Relaxed structures from a DFT study of a free-standing (11-20) film of 10 cation layers cut from wurtzite (P63mc) ZnO; with 3 HF taken up on each face per 29 Å² cell

They can include metastable forms, forms that only their symmetry keeps from distorting, and reference structures, such as a clean host or a free molecule. Many lattices were held, and may come from another functional. Learned potentials proposed many of the starting structures, and made any amorphous part.

A film (6 F, 6 H, 20 O and 20 Zn atoms), relaxed in r2SCAN+rVV10:
52
Lattice="5.2 0 0 0 5.5957 0 0 0 32.2" pbc="T T F"
H 3.453 5.488 6.991
O 3.421 4.506 7.12
F 3.845 1.418 7.32
H 4.349 4.303 7.336
H 2.492 1.722 8.108
F 0.766 5.148 8.075
Zn 0.022 1.414 8.653
Zn 2.352 4.001 8.701
O 1.887 2.053 8.826
F 4.409 3.304 9.288
O 4.565 0.822 10.423
Zn 2.618 1.001 10.441
Zn 0.039 4.603 10.524
O 2.001 4.72 10.481
Zn 5.187 1.825 12.012
O 1.967 1.893 12.041
O 4.589 3.686 12.129
Zn 2.626 3.752 12.071
Zn 2.594 0.946 13.66
O 4.571 0.918 13.651
Zn 0.006 4.652 13.717
O 1.98 4.674 13.687
O 1.968 1.872 15.278
Zn 5.191 1.857 15.264
Zn 2.594 3.738 15.306
O 4.568 3.721 15.322
Zn 2.594 0.938 16.894
O 4.569 0.922 16.878
O 1.968 4.668 16.924
Zn 5.191 4.654 16.938
Zn 0.008 1.85 18.485
O 1.981 1.873 18.514
Zn 2.595 3.74 18.54
O 4.572 3.712 18.549
Zn 2.626 0.948 20.129
O 4.59 0.883 20.072
Zn 5.188 4.618 20.19
O 1.967 4.685 20.16
Zn 0.041 1.798 21.676
O 2.002 1.916 21.72
O 4.566 3.613 21.778
Zn 2.619 3.793 21.76
F 4.411 0.499 22.911
O 1.89 4.845 23.375
Zn 2.359 1.197 23.498
Zn 0.026 4.204 23.548
F 0.77 2.342 24.125
H 2.495 4.514 24.093
H 4.354 1.5 24.866
F 3.849 4.211 24.88
O 3.425 1.703 25.08
H 3.458 2.685 25.209

A film (6 F, 6 H, 20 O and 20 Zn atoms), relaxed in r2SCAN+rVV10:
52
Lattice="5.2 0 0 0 5.5957 0 0 0 32.3" pbc="T T F"
H 1.11 2.444 6.992
O 0.778 1.52 7.079
H 1.575 0.971 7.211
F 1.302 4.13 7.392
F 3.319 0.487 8.161
H 5.07 3.95 8.201
Zn 4.925 1.617 8.771
Zn 2.615 4.208 8.771
O 4.486 3.594 8.919
F 1.776 2.319 9.438
O 4.603 0.902 10.547
Zn 0.021 4.619 10.544
O 1.967 4.798 10.539
Zn 2.64 1.017 10.621
Zn 0.034 1.864 12.145
O 4.569 3.722 12.139
Zn 2.589 3.785 12.123
O 1.994 1.925 12.234
O 4.587 0.932 13.757
Zn 2.615 0.951 13.811
O 1.976 4.686 13.769
Zn 5.199 4.66 13.765
Zn 0 1.865 15.376
O 1.973 1.881 15.415
Zn 2.594 3.745 15.385
O 4.572 3.731 15.381
Zn 2.6 0.934 17.016
O 4.574 0.92 16.981
Zn 5.193 4.65 17.012
O 1.972 4.665 17.013
Zn 0.011 1.848 18.589
O 1.983 1.871 18.628
Zn 2.597 3.738 18.63
O 4.575 3.711 18.63
Zn 2.629 0.942 20.238
O 4.592 0.879 20.174
Zn 5.189 4.612 20.277
O 1.969 4.679 20.253
Zn 0.043 1.795 21.78
O 2.004 1.912 21.825
O 4.568 3.611 21.869
Zn 2.62 3.788 21.852
F 4.41 0.496 23.013
O 1.89 4.842 23.47
Zn 2.358 1.195 23.603
Zn 0.025 4.203 23.641
F 0.767 2.341 24.222
H 2.495 4.508 24.187
H 4.354 1.495 24.968
F 3.849 4.207 24.975
O 3.426 1.701 25.183
H 3.461 2.683 25.308
